Relaxed structures: Si0.25Ge0.6875Sn0.0625/Si0.90625Ge0.09375 on Si0.5Ge0.5(001)

Each layer is strained to the substrate's lattice, and an alloy is one quasirandom cell.

Bulk Si0.25Ge0.6875Sn0.0625, strained in its (001) plane (22 Ge, 8 Si and 2 Sn atoms), relaxed in r2SCAN+rVV10:
32
Lattice="7.8362 0 0 0 7.8362 0 0 0 11.4608" pbc="T T T"
Si 3.927 0 0.742
Si 0.015 3.921 0.721
Si 3.903 3.915 0.718
Ge 7.824 7.835 0.744
Ge 1.978 0.008 2.128
Ge 1.952 3.91 2.102
Ge 5.885 3.922 2.095
Si 5.86 7.832 2.121
Si 5.955 5.898 3.45
Ge 1.88 5.871 3.48
Ge 5.846 1.937 3.569
Ge 1.99 1.964 3.589
Ge 7.818 5.882 4.942
Ge 0.001 1.956 5.001
Si 3.916 1.96 5.018
Sn 3.933 5.878 4.958
Ge 0.015 3.938 6.419
Ge 0.02 7.817 6.425
Ge 3.897 0.089 6.481
Ge 3.9 3.831 6.474
Ge 5.883 3.978 7.825
Ge 5.888 7.776 7.832
Ge 1.955 3.928 7.931
Ge 1.951 7.826 7.937
Si 1.968 5.877 9.335
Ge 5.867 5.873 9.315
Ge 1.978 1.959 9.387
Sn 5.863 1.963 9.376
Ge 0.022 5.855 10.747
Ge 3.895 5.88 10.771
Ge 0.082 1.983 10.854
Si 3.839 1.953 10.885

A superlattice of the two layers (34 Ge, 59 Si and 3 Sn atoms), relaxed in r2SCAN:
96
Lattice="7.8362 0 0 0 7.8362 0 0 0 33.3298" pbc="T T T"
Si 3.962 0.003 0.718
Ge 7.798 0.035 0.687
Si 3.937 3.914 0.696
Si 7.824 3.887 0.668
Ge 1.949 3.876 2.04
Ge 1.974 0.036 2.064
Si 5.872 0.002 2.118
Ge 5.896 3.914 2.097
Ge 1.873 5.87 3.398
Si 5.968 5.899 3.435
Ge 5.848 1.935 3.57
Ge 1.994 1.961 3.567
Ge 0.001 5.882 4.914
Sn 3.919 5.878 4.91
Ge 0.009 1.955 4.989
Si 3.914 1.958 5.007
Ge 0.023 3.94 6.403
Ge 0.028 7.814 6.41
Ge 3.893 0.08 6.46
Ge 3.896 3.838 6.452
Ge 5.883 3.98 7.807
Ge 5.887 7.772 7.814
Ge 1.958 3.929 7.922
Ge 1.953 7.825 7.929
Si 1.968 5.877 9.327
Ge 5.867 5.872 9.305
Ge 1.98 1.959 9.383
Sn 5.862 1.962 9.369
Ge 0.023 5.855 10.74
Ge 3.892 5.88 10.765
Ge 0.085 1.983 10.858
Si 3.835 1.953 10.887
Si 0.02 3.927 12.185
Si 3.896 3.919 12.18
Si 3.921 7.832 12.204
Ge 7.83 7.828 12.21
Ge 5.883 3.927 13.547
Ge 1.952 3.924 13.584
Ge 1.98 7.83 13.612
Si 5.856 7.827 13.575
Si 5.948 5.898 14.908
Ge 5.843 1.938 15.007
Ge 1.883 5.87 15.003
Ge 1.987 1.965 15.055
Ge 7.781 5.882 16.438
Si 3.928 1.963 16.47
Ge 7.819 1.957 16.453
Sn 3.965 5.874 16.474
Si 7.816 0.003 17.846
Si 7.812 3.917 17.841
Si 3.928 0.12 17.916
Si 3.931 3.798 17.924
Si 1.94 0.021 19.192
Si 5.888 0.028 19.231
Si 1.937 3.898 19.196
Si 5.89 3.891 19.235
Si 1.96 5.882 20.513
Si 5.871 5.878 20.545
Si 1.93 1.955 20.56
Si 5.9 1.959 20.598
Si 0.008 1.955 21.93
Si 3.905 1.955 21.893
Si 0.011 5.881 21.872
Si 3.903 5.881 21.878
Si 0.031 3.928 23.223
Si 3.884 3.924 23.218
Si 0.007 7.825 23.244
Si 3.908 7.83 23.239
Si 1.956 3.92 24.594
Ge 5.878 3.945 24.569
Si 1.956 7.835 24.593
Si 5.879 7.811 24.569
Si 1.957 1.958 25.943
Si 1.936 5.879 25.925
Si 5.9 5.904 25.947
Ge 5.878 1.932 25.966
Si 0.032 1.956 27.321
Si 3.886 1.954 27.319
Si 0.008 5.882 27.298
Ge 3.91 5.885 27.294
Si 0.01 3.923 28.648
Si 3.906 0.018 28.674
Si 3.91 3.903 28.655
Si 0.014 7.832 28.656
Si 1.966 3.923 30.007
Si 5.874 3.92 29.974
Si 1.959 7.832 30.018
Si 5.88 7.835 29.985
Si 1.97 1.961 31.346
Si 5.871 1.964 31.307
Si 5.877 5.872 31.328
Si 1.965 5.876 31.362
Si 7.821 1.983 32.628
Si 3.94 1.956 32.689
Si 3.933 5.879 32.698
Si 7.828 5.856 32.681
